Relaxed structures from a DFT study of O2 adsorbed on Al/Sc-terminated Al3Sc(111)

They can include metastable forms and reference structures, such as a clean host or a free molecule. Learned potentials proposed many of the starting structures, and made any amorphous part.

A slab (Al48O2Sc16), relaxed in rev-vdW-DF2 with the first 32 atoms held:
66
Lattice="11.5808 0 0 -5.7904 10.0292 0 0 0 22.5" pbc="T T F"
Sc 0 0 6
Al 2.895 0 6
Sc 5.79 0 6
Al 8.686 0 6
Al -1.448 2.507 6
Al 1.448 2.507 6
Al 4.343 2.507 6
Al 7.238 2.507 6
Sc -2.895 5.015 6
Al 0 5.015 6
Sc 2.895 5.015 6
Al 5.79 5.015 6
Al -4.343 7.522 6
Al -1.448 7.522 6
Al 1.448 7.522 6
Al 4.343 7.522 6
Al 1.448 0.836 8.364
Al 4.343 0.836 8.364
Al 7.238 0.836 8.364
Al 10.133 0.836 8.364
Sc 0 3.343 8.364
Al 2.895 3.343 8.364
Sc 5.79 3.343 8.364
Al 8.686 3.343 8.364
Al -1.448 5.85 8.364
Al 1.448 5.85 8.364
Al 4.343 5.85 8.364
Al 7.238 5.85 8.364
Sc -2.895 8.358 8.364
Al 0 8.358 8.364
Sc 2.895 8.358 8.364
Al 5.79 8.358 8.364
Sc 2.881 1.665 10.714
Al 7.232 4.164 10.729
Sc -0.012 6.681 10.713
Sc 5.802 6.696 10.736
Al 4.319 9.197 10.73
Al -0.006 1.718 10.762
Al 5.78 1.71 10.773
Sc 8.675 1.67 10.75
Al -1.42 4.158 10.756
Al 1.432 4.174 10.787
Al 4.359 4.185 10.819
Al -2.894 6.713 10.753
Al 2.907 6.711 10.826
Al -4.325 9.187 10.75
Al -1.495 9.169 10.771
Al 1.466 9.181 10.763
Sc -0.008 0.014 13.031
Sc 5.778 0 13.049
Sc 8.686 5.007 13.036
Al 1.417 7.595 13.149
Al 1.392 2.497 13.232
Al 4.375 2.471 13.159
Al 5.86 4.913 13.222
Al -0.048 4.961 13.216
Al -4.298 7.561 13.182
Al 4.309 7.65 13.228
Al -1.438 2.522 13.267
Al 7.218 2.513 13.288
Sc 2.901 5.028 13.268
Al -1.47 7.521 13.276
Al -2.916 10.008 13.278
Al 2.882 10.007 13.288
O 4.636 6.029 14.202
O 3.511 5.431 15.1

A slab (Al48O2Sc16), relaxed in rev-vdW-DF2 with the first 32 atoms held:
66
Lattice="11.5808 0 0 -5.7904 10.0292 0 0 0 22.5" pbc="T T F"
Sc 0 0 6
Al 2.895 0 6
Sc 5.79 0 6
Al 8.686 0 6
Al -1.448 2.507 6
Al 1.448 2.507 6
Al 4.343 2.507 6
Al 7.238 2.507 6
Sc -2.895 5.015 6
Al 0 5.015 6
Sc 2.895 5.015 6
Al 5.79 5.015 6
Al -4.343 7.522 6
Al -1.448 7.522 6
Al 1.448 7.522 6
Al 4.343 7.522 6
Al 1.448 0.836 8.364
Al 4.343 0.836 8.364
Al 7.238 0.836 8.364
Al 10.133 0.836 8.364
Sc 0 3.343 8.364
Al 2.895 3.343 8.364
Sc 5.79 3.343 8.364
Al 8.686 3.343 8.364
Al -1.448 5.85 8.364
Al 1.448 5.85 8.364
Al 4.343 5.85 8.364
Al 7.238 5.85 8.364
Sc -2.895 8.358 8.364
Al 0 8.358 8.364
Sc 2.895 8.358 8.364
Al 5.79 8.358 8.364
Sc 2.909 1.692 10.71
Al 5.795 1.709 10.745
Sc 8.679 1.675 10.681
Al 1.419 4.162 10.744
Al 4.362 4.168 10.742
Al 7.208 4.156 10.745
Al -2.902 6.705 10.743
Al 2.895 6.719 10.744
Sc 5.78 6.664 10.71
Al -1.467 9.19 10.743
Al 0.006 1.694 10.821
Al -1.425 4.158 10.754
Sc -0.007 6.69 10.823
Al 1.476 9.184 10.755
Al 4.326 9.177 10.821
Al -4.321 9.181 10.867
Sc 5.786 0.003 13.026
Sc 2.894 5.015 13.025
Sc 8.682 5.017 13.026
Al 8.626 0.018 13.182
Al 4.41 2.547 13.191
Al 7.227 2.514 13.231
Al 10.088 2.55 13.182
Al 5.79 4.937 13.19
Al 2.999 0.044 13.284
Al -0.009 4.952 13.309
Al 7.252 7.41 13.284
Al -1.534 7.572 13.303
Al 1.497 7.561 13.309
Sc -5.773 10.019 13.263
Al 1.472 2.595 13.356
Al 4.279 7.457 13.356
O 1.605 0.924 14.11
O 5.793 8.177 14.11
